Relaxed crystal structures

Pd5P (C2/m), relaxed in r2SCAN:
{"group": "C2/m", "cell": {"a": 5.481, "b": 8.757, "c": 8.071, "beta": 112.75}, "sites": [["Pd", "4g", 0, 0.1666, 0], ["Pd", "4i", 0.2196, 0, 0.4593], ["Pd", "4i", 0.3005, 0, 0.8337], ["Pd", "8j", 0.0295, 0.2686, 0.6792], ["P", "4i", 0.3064, 0, 0.2021]]}

CaNi4P3 (P4/mmm), relaxed in r2SCAN:
{"group": "P4/mmm", "cell": {"a": 3.822, "c": 7.208}, "sites": [["Ca", "1a", 0, 0, 0], ["Ni", "4i", 0, 0.5, 0.3244], ["P", "1b", 0, 0, 0.5], ["P", "2h", 0.5, 0.5, 0.1614]]}

CaNi4P3 (Pnma), relaxed in r2SCAN:
{"group": "Pnma", "cell": {"a": 11.347, "b": 3.609, "c": 10.96}, "sites": [["Ca", "4c", 0.3423, 0.25, 0.4274], ["Ni", "4c", 0.0095, 0.25, 0.3061], ["Ni", "4c", 0.0703, 0.25, 0.5289], ["Ni", "4c", 0.3005, 0.25, 0.1168], ["Ni", "4c", 0.3209, 0.25, 0.7331], ["P", "4c", 0.1248, 0.75, 0.4229], ["P", "4c", 0.1261, 0.25, 0.7209], ["P", "4c", 0.393, 0.75, 0.6336]]}

BaFe2P2 (I4/mmm), no spin, relaxed in r2SCAN:
{"group": "I4/mmm", "cell": {"a": 3.788, "c": 12.357}, "sites": [["Ba", "2a", 0, 0, 0], ["Fe", "4d", 0, 0.5, 0.25], ["P", "4e", 0, 0, 0.3377]]}
